Relaxed crystal structures

Ni5Ga3Sn2 (Cmcm), relaxed in r2SCAN:
{"group": "Cmcm", "cell": {"a": 4.076, "b": 12.189, "c": 11.348}, "sites": [["Ni", "4c", 0, 0.3377, 0.25], ["Ni", "8f", 0, 0.1585, 0.1222], ["Ni", "8f", 0, 0.4812, 0.6197], ["Ga", "4a", 0, 0, 0], ["Ga", "8f", 0, 0.3314, 0.0249], ["Sn", "4c", 0, 0.7062, 0.25], ["Sn", "4c", 0, 0.9663, 0.25]]}

Ca6Ni2Sn (Immm), relaxed in r2SCAN:
{"group": "Immm", "cell": {"a": 9.709, "b": 9.868, "c": 10.533}, "sites": [["Ca", "8n", 0.2898, 0.1841, 0], ["Ca", "8m", 0.3041, 0, 0.3237], ["Ca", "8l", 0, 0.2049, 0.2351], ["Ni", "4j", 0.5, 0, 0.1086], ["Ni", "4g", 0, 0.3822, 0], ["Sn", "2c", 0.5, 0.5, 0], ["Sn", "2a", 0, 0, 0]]}

Ca12Ni3Ga4 (R3), relaxed in r2SCAN:
{"group": "R3", "cell": {"a": 14.534, "c": 8.841}, "sites": [["Ga", "3a", 0, 0, 0], ["Ca", "9b", 0.1526, 0.1404, 0.3092], ["Ca", "9b", 0.8347, 0.8664, 0.6723], ["Ca", "9b", 0.0337, 0.2614, 0.0704], ["Ca", "9b", 0.9602, 0.7439, 0.9224], ["Ni", "9b", 0.0933, 0.3052, 0.4064], ["Ga", "9b", 0.2412, 0.3775, 0.2518]]}

Ca12Ni6Ga (Im-3), relaxed in r2SCAN:
{"group": "Im-3", "cell": {"a": 10.025}, "sites": [["Ga", "2a", 0, 0, 0], ["Ca", "24g", 0, 0.184, 0.3043], ["Ni", "12e", 0.1115, 0, 0.5]]}

Zr6Ni2Sn (Immm), relaxed in r2SCAN:
{"group": "Immm", "cell": {"a": 8.309, "b": 8.554, "c": 10.286}, "sites": [["Zr", "8n", 0.2994, 0.1944, 0], ["Zr", "8m", 0.3091, 0, 0.3236], ["Zr", "8l", 0, 0.1951, 0.2409], ["Ni", "4j", 0.5, 0, 0.12], ["Ni", "4g", 0, 0.3478, 0], ["Sn", "2c", 0.5, 0.5, 0], ["Sn", "2a", 0, 0, 0]]}

NiZn5Ga (C2/m), relaxed in r2SCAN:
{"group": "C2/m", "cell": {"a": 13.085, "b": 7.952, "c": 5.013, "beta": 129.41}, "sites": [["Ni", "2a", 0, 0, 0], ["Ni", "2c", 0, 0, 0.5], ["Ga", "4i", 0.1205, 0.5, 0.2741], ["Zn", "4i", 0.2637, 0, 0.0829], ["Zn", "8j", 0.0922, 0.2419, 0.8982], ["Zn", "8j", 0.1619, 0.1808, 0.5188]]}

NiZn11Ga2 (C2/m), relaxed in r2SCAN:
{"group": "C2/m", "cell": {"a": 12.869, "b": 7.915, "c": 5.098, "beta": 128.54}, "sites": [["Zn", "2a", 0, 0, 0], ["Ni", "2c", 0, 0, 0.5], ["Ga", "4i", 0.1179, 0.5, 0.289], ["Zn", "4i", 0.2502, 0, 0.0686], ["Zn", "8j", 0.0857, 0.2635, 0.8747], ["Zn", "8j", 0.1693, 0.1907, 0.5419]]}

Mg2Ni3Ga (P63/mmc), relaxed in r2SCAN:
{"group": "P6_3/mmc", "cell": {"a": 4.973, "c": 7.553}, "sites": [["Mg", "4f", "1/3", "2/3", 0.0655], ["Ga", "2a", 0, 0, 0], ["Ni", "6h", 0.8274, 0.6548, 0.25]]}

Mg2Ni3Sn (P63/mmc), relaxed in r2SCAN:
{"group": "P6_3/mmc", "cell": {"a": 5.098, "c": 7.918}, "sites": [["Mg", "4f", "1/3", "2/3", 0.0693], ["Sn", "2a", 0, 0, 0], ["Ni", "6h", 0.8218, 0.6436, 0.25]]}

Sr6Ni2Sn (Immm), relaxed in r2SCAN:
{"group": "Immm", "cell": {"a": 10.352, "b": 10.753, "c": 11.179}, "sites": [["Sr", "8n", 0.2927, 0.1817, 0], ["Sr", "8m", 0.3043, 0, 0.325], ["Sr", "8l", 0, 0.2019, 0.2291], ["Ni", "4j", 0.5, 0, 0.1018], ["Ni", "4g", 0, 0.3936, 0], ["Sn", "2c", 0.5, 0.5, 0], ["Sn", "2a", 0, 0, 0]]}

Ca2Ni3Sn (P63/mmc), relaxed in r2SCAN:
{"group": "P6_3/mmc", "cell": {"a": 5.377, "c": 8.373}, "sites": [["Ca", "4f", "1/3", "2/3", 0.0671], ["Sn", "2a", 0, 0, 0], ["Ni", "6h", 0.8222, 0.6444, 0.25]]}

Mg6Ni2Sn (Immm), relaxed in r2SCAN:
{"group": "Immm", "cell": {"a": 8.913, "b": 8.237, "c": 9.36}, "sites": [["Mg", "8n", 0.2868, 0.1836, 0], ["Mg", "8m", 0.3127, 0, 0.3327], ["Mg", "8l", 0, 0.2131, 0.2508], ["Ni", "4j", 0.5, 0, 0.1225], ["Ni", "4g", 0, 0.333, 0], ["Sn", "2c", 0.5, 0.5, 0], ["Sn", "2a", 0, 0, 0]]}

Mg13Ni4Sn (Immm), relaxed in r2SCAN:
{"group": "Immm", "cell": {"a": 8.715, "b": 8.466, "c": 9.295}, "sites": [["Mg", "8n", 0.2867, 0.1866, 0], ["Mg", "8m", 0.3103, 0, 0.3331], ["Mg", "8l", 0, 0.2173, 0.2493], ["Ni", "4j", 0.5, 0, 0.1222], ["Ni", "4g", 0, 0.3299, 0], ["Sn", "2c", 0.5, 0.5, 0], ["Mg", "2a", 0, 0, 0]]}
